SnB2ZrO6 (R-3)

SnB2ZrO6 was modelled from SnB2TiO6 (R-3; itself a constructed crystal) by replacing Ti by Zr.

The geometry is from r2SCAN (VASP, 520 eV cutoff) under symmetry constraints. Single-point runs followed with the hybrid HSE06 (VASP). Values from PBEsol (Quantum ESPRESSO) and the machine-learned potential MACE-MPA-0 follow a separate relaxation.

Computing times, on virtual CPUs of a shared Intel Xeon server
Method | k-points | One run
r2SCAN (VASP) | 8×8×8 | not given
PBEsol (Quantum ESPRESSO) | 8×8×8 | 3.7 min on 8 CPUs
r2SCAN0 (VASP) | 3×3×3 | not given
HSE06 (VASP) | 5×5×5 | not given
MACE-MPA-0 | n/a | under 1 s on 1 CPU
One run is the wall time to compute the 10-atom cell from scratch, at fixed geometry with those k-points, plus any analysis of its bands, orbitals and charges, which differs between methods. Semilocal runs correct the energies, forces and stresses of r2SCAN0 (VASP) for a coarse k-mesh, and a single run's time leaves them out.

Property | Method and value
Band gap (eV) | r2SCAN gives 3.75, HSE06 gives 4.61, PBEsol gives 3.31
Formation energy (eV/atom) | r2SCAN gives −2.658, PBEsol gives −2.503
Volume per atom (Å³) | r2SCAN gives 12.16, PBEsol gives 12.00, MACE-MPA-0 gives 12.61
Bulk modulus (GPa) | MACE-MPA-0 gives 103
Harmonic-mean electron mass (m_e) | r2SCAN gives 1.168
Harmonic-mean hole mass (m_e) | r2SCAN gives 1.36

In r2SCAN the gap is nearly direct; the valence edge is mainly O p and Sn s; the conduction edge is mainly Zr d and Sn p.

At 0 K, MACE-MPA-0 finds a vibration that is very soft or unstable.

The crystal is trigonal (R-3). Its primitive cell in extended XYZ format, in Å:
10
Lattice="2.525 1.4578 5.5045 -2.525 1.4578 5.5045 0 -2.9157 5.5045" pbc="T T T"
B 0 0 12.236
B 0 0 4.277
O -0.479 -1.291 4.267
O 0.479 1.291 12.246
O -0.879 1.061 4.267
O 0.879 -1.061 12.246
O 1.358 0.231 4.267
O -1.358 -0.231 12.246
Zr 0 0 0
Sn 0 0 8.257

Zr has 6 O at 2.10 Å; Sn has 6 O at 2.55 Å; B has 3 O at 1.38 Å.